Relaxed structures: P6/mmm YB2(11-20) on I4/m Nb5Se4(110)

5 cells of YB2(11-20) on 5 of Nb5Se4(110), with [1-101] along [1-1-1]; the film is strained by +4.7% and +4.6% in the plane and −1.3% along its normal. The learned potential PET-MAD placed the film on the substrate, for up to three pairs of terminations. DFT then relaxed up to 6 Å on each side of the interface, with the rest of the substrate held and the rest of the film rigid, and the same atoms of each slab alone.

The interface (70 B, 50 Nb, 40 Se and 35 Y atoms), relaxed in r2SCAN+rVV10:
195
Lattice="-1.7221 7.0034 0 -15.4993 -7.0034 0 0 0 38.4" pbc="T T F"
Se -15.499 -1.493 7.361
Se -12.055 -1.493 7.361
Se -8.611 -1.493 7.361
Se -5.167 -1.493 7.361
Se -3.445 5.51 7.361
Nb -15.499 -6.509 7.79
Nb -13.777 0.494 7.79
Nb -10.332 0.494 7.79
Nb -6.888 0.494 7.79
Nb -3.444 0.494 7.79
Se -13.776 -4.557 8.056
Se -10.331 -4.557 8.056
Se -8.609 2.446 8.056
Se -5.165 2.446 8.056
Se -1.721 2.446 8.056
Nb -13.776 -2.301 9.305
Nb -10.332 -2.301 9.305
Nb -6.887 -2.301 9.305
Nb -5.165 4.702 9.305
Nb -1.721 4.702 9.305
Nb -15.498 -0.059 9.774
Nb -12.054 -0.059 9.774
Nb -8.61 -0.059 9.774
Nb -5.165 -0.059 9.774
Nb -1.721 -0.059 9.774
Nb -15.499 -4.76 10.156
Nb -12.055 -4.76 10.156
Nb -10.333 2.243 10.156
Nb -6.888 2.243 10.156
Nb -3.444 2.243 10.156
Se -15.499 -2.411 11.349
Se -12.055 -2.411 11.349
Se -8.611 -2.411 11.349
Se -6.889 4.592 11.349
Se -3.444 4.592 11.349
Nb -13.777 -0.481 11.973
Nb -10.333 -0.481 11.973
Nb -6.889 -0.481 11.973
Nb -3.444 -0.481 11.973
Nb -1.722 6.522 11.973
Se -13.777 -5.437 12.1
Se -12.055 1.567 12.1
Se -8.611 1.567 12.1
Se -5.166 1.567 12.1
Se -1.722 1.567 12.1
Se -13.777 -1.567 14.342
Se -10.333 -1.567 14.342
Se -6.889 -1.567 14.342
Se -5.166 5.437 14.342
Se -1.722 5.437 14.342
Nb -15.499 0.481 14.469
Nb -12.055 0.481 14.469
Nb -8.611 0.481 14.469
Nb -5.166 0.481 14.469
Nb -1.722 0.481 14.469
Se -15.492 -4.594 15.082
Se -10.345 2.402 15.124
Se -6.89 2.385 15.133
Se -3.428 2.376 15.129
Se -12.063 -4.6 15.209
Nb -15.371 -2.269 16.21
Nb -8.58 -2.238 16.242
Nb -3.508 4.705 16.236
Nb -5.196 -2.26 16.267
Nb -12.123 -2.165 16.277
Nb -15.5 -6.937 16.571
Nb -6.885 0.012 16.743
Nb -3.471 -0.025 16.667
Nb -13.813 0.058 16.749
Nb -10.314 0.055 16.733
Nb -5.145 2.327 17.143
Nb -13.865 -4.637 17.208
Nb -12.026 2.294 17.216
Nb -8.639 2.3 17.162
Nb -1.706 2.3 17.206
Se -1.626 4.975 18.014
Se -6.952 -2.323 18.323
Se -10.344 -2.25 18.297
Se -5.175 4.752 18.281
Se -13.874 -2.19 18.478
Se -15.421 -5.863 18.911
Nb -12.06 -0.28 18.93
Se -3.496 1.213 18.955
Se -6.848 1.557 18.999
Se -12.148 -5.364 19.058
Se -10.319 1.641 19.133
Nb -8.578 -0.453 19.415
Nb -3.116 3.722 19.546
Nb -5.191 -0.828 19.554
Nb -15.865 -3.56 19.941
Y -8.802 3.269 20.944
Y -11.155 -2.409 21.112
Y -14.836 -0.932 21.064
Y -1.553 0.527 21.134
Y -5.169 1.832 21.242
B -6.583 4.695 21.407
B -1.97 4.743 21.418
B -14.075 -3.5 21.535
B -8.621 -1.264 21.468
B -12.289 0.21 21.466
B -7.984 0.448 21.454
B -14.685 -5.071 21.572
B -4.233 -0.67 21.551
B -2.602 3.039 21.557
B -11.807 1.796 21.704
B -14.83 -6.305 22.829
Y -12.381 -5.132 22.807
B -9.623 -4.043 22.831
B -7.587 1.49 22.798
B -6.811 3.615 22.805
Y -4.262 4.674 22.771
B -13.419 -2.561 22.885
B -8.947 -2.202 22.881
Y -6.416 -0.947 22.889
B -12.72 -0.733 22.898
Y -10.077 0.35 22.859
B -1.718 5.833 22.851
B -3.735 0.216 22.953
B -3.019 2.082 22.976
Y -16.084 -3.674 23.058
Y -9.078 3.213 24.432
B -14.45 -5.403 24.534
B -13.745 -3.493 24.544
Y -11.184 -2.382 24.469
B -8.617 -1.28 24.536
Y -14.966 -0.919 24.471
B -4.093 -0.696 24.54
B -12.393 0.188 24.518
Y -1.538 0.428 24.5
B -7.893 0.696 24.51
Y -5.341 1.869 24.47
B -11.702 2.026 24.488
B -6.523 4.416 24.498
B -2.058 4.968 24.533
B -2.774 2.962 24.558
B -14.783 -6.298 26.123
Y -12.214 -5.162 26.123
B -9.639 -4.024 26.124
Y -16.002 -3.761 26.123
B -13.428 -2.623 26.124
B -8.928 -2.096 26.123
Y -6.358 -0.96 26.123
B -12.717 -0.695 26.123
B -3.784 0.178 26.124
Y -10.147 0.441 26.123
B -7.573 1.579 26.124
B -3.073 2.106 26.123
B -6.861 3.507 26.123
Y -4.292 4.643 26.123
B -1.718 5.781 26.124
B -14.458 -5.417 27.72
B -13.75 -3.498 27.72
B -8.603 -1.215 27.72
B -4.106 -0.697 27.72
B -12.392 0.186 27.72
B -7.894 0.704 27.72
B -11.683 2.105 27.72
B -2.748 2.987 27.72
B -6.536 4.388 27.72
B -2.039 4.906 27.72
Y -11.178 -2.359 27.77
Y -14.967 -0.958 27.77
Y -1.534 0.443 27.77
Y -5.322 1.843 27.77
Y -9.111 3.244 27.77
B -14.802 -6.358 29.425
Y -12.209 -5.16 29.361
B -9.618 -3.962 29.424
Y -15.998 -3.76 29.361
B -13.407 -2.562 29.424
B -8.947 -2.156 29.425
Y -6.354 -0.958 29.361
B -12.735 -0.755 29.425
B -3.763 0.24 29.424
Y -10.143 0.442 29.361
B -7.552 1.64 29.424
B -3.091 2.046 29.425
B -6.88 3.447 29.425
Y -4.288 4.644 29.361
B -1.697 5.842 29.424
B -14.39 -5.235 30.716
B -13.814 -3.681 30.726
B -8.535 -1.033 30.716
B -4.17 -0.88 30.726
B -12.323 0.368 30.716
B -7.959 0.521 30.726
B -11.748 1.921 30.726
B -2.679 3.169 30.716
B -6.468 4.57 30.716
B -2.104 4.723 30.726
Y -11.178 -2.364 31.102
Y -14.966 -0.963 31.102
Y -1.534 0.438 31.102
Y -5.322 1.838 31.102
Y -9.111 3.239 31.102

The strained slab of P6/mmm YB2(11-20) alone (70 B and 35 Y atoms), relaxed in r2SCAN+rVV10:
105
Lattice="-1.7221 7.0034 0 -15.4993 -7.0034 0 0 0 23.04" pbc="T T F"
Y -11.204 -2.391 6.571
Y -14.994 -0.989 6.571
Y -1.561 0.41 6.571
Y -5.348 1.811 6.571
Y -9.135 3.212 6.571
B -14.409 -5.254 6.938
B -13.845 -3.721 6.936
B -8.553 -1.051 6.938
B -4.2 -0.919 6.936
B -12.342 0.349 6.938
B -7.989 0.482 6.936
B -11.778 1.882 6.936
B -2.699 3.15 6.938
B -6.487 4.551 6.939
B -2.134 4.683 6.936
B -14.822 -6.383 8.227
B -9.645 -3.994 8.228
B -13.434 -2.594 8.229
B -8.966 -2.181 8.226
B -12.755 -0.78 8.227
B -3.79 0.208 8.229
B -7.578 1.609 8.229
B -3.111 2.021 8.227
B -6.9 3.422 8.227
B -1.723 5.81 8.229
Y -12.233 -5.189 8.296
Y -16.022 -3.788 8.296
Y -6.378 -0.986 8.296
Y -10.166 0.414 8.296
Y -4.311 4.616 8.297
B -14.476 -5.436 9.927
B -13.78 -3.538 9.927
Y -11.2 -2.387 9.884
B -8.62 -1.234 9.927
Y -14.989 -0.986 9.884
B -4.136 -0.736 9.927
B -12.409 0.166 9.927
Y -1.556 0.415 9.884
B -7.924 0.664 9.927
Y -5.345 1.815 9.884
B -11.713 2.065 9.927
B -2.765 2.968 9.927
Y -9.133 3.216 9.884
B -6.553 4.368 9.927
B -2.069 4.866 9.927
B -14.805 -6.326 11.52
Y -12.236 -5.19 11.519
B -9.661 -4.051 11.52
Y -16.024 -3.789 11.519
B -13.45 -2.651 11.52
B -8.95 -2.124 11.52
Y -6.38 -0.988 11.519
B -12.738 -0.723 11.52
B -3.806 0.15 11.52
Y -10.169 0.413 11.519
B -7.595 1.551 11.52
B -3.094 2.078 11.52
B -6.883 3.479 11.52
Y -4.314 4.615 11.519
B -1.74 5.753 11.52
B -14.48 -5.445 13.116
B -13.772 -3.526 13.117
B -8.625 -1.243 13.116
B -4.127 -0.724 13.117
B -12.413 0.158 13.116
B -7.916 0.676 13.117
B -11.705 2.077 13.117
B -2.769 2.959 13.116
B -6.558 4.36 13.116
B -2.061 4.878 13.117
Y -11.2 -2.386 13.167
Y -14.988 -0.986 13.167
Y -1.556 0.415 13.167
Y -5.344 1.816 13.167
Y -9.133 3.216 13.167
B -14.824 -6.386 14.821
Y -12.231 -5.188 14.758
B -9.64 -3.99 14.82
Y -16.02 -3.787 14.758
B -13.429 -2.589 14.82
B -8.968 -2.184 14.821
Y -6.376 -0.986 14.758
B -12.757 -0.783 14.821
B -3.785 0.212 14.82
Y -10.165 0.415 14.758
B -7.574 1.613 14.82
B -3.113 2.018 14.821
B -6.902 3.419 14.821
Y -4.309 4.617 14.758
B -1.718 5.815 14.82
B -14.412 -5.263 16.113
B -13.836 -3.709 16.122
B -8.556 -1.061 16.113
B -4.192 -0.908 16.122
B -12.345 0.34 16.113
B -7.981 0.493 16.122
B -11.77 1.894 16.122
B -2.701 3.141 16.113
B -6.49 4.542 16.113
B -2.126 4.695 16.122
Y -11.2 -2.391 16.498
Y -14.988 -0.991 16.498
Y -1.555 0.41 16.498
Y -5.344 1.811 16.498
Y -9.133 3.211 16.498
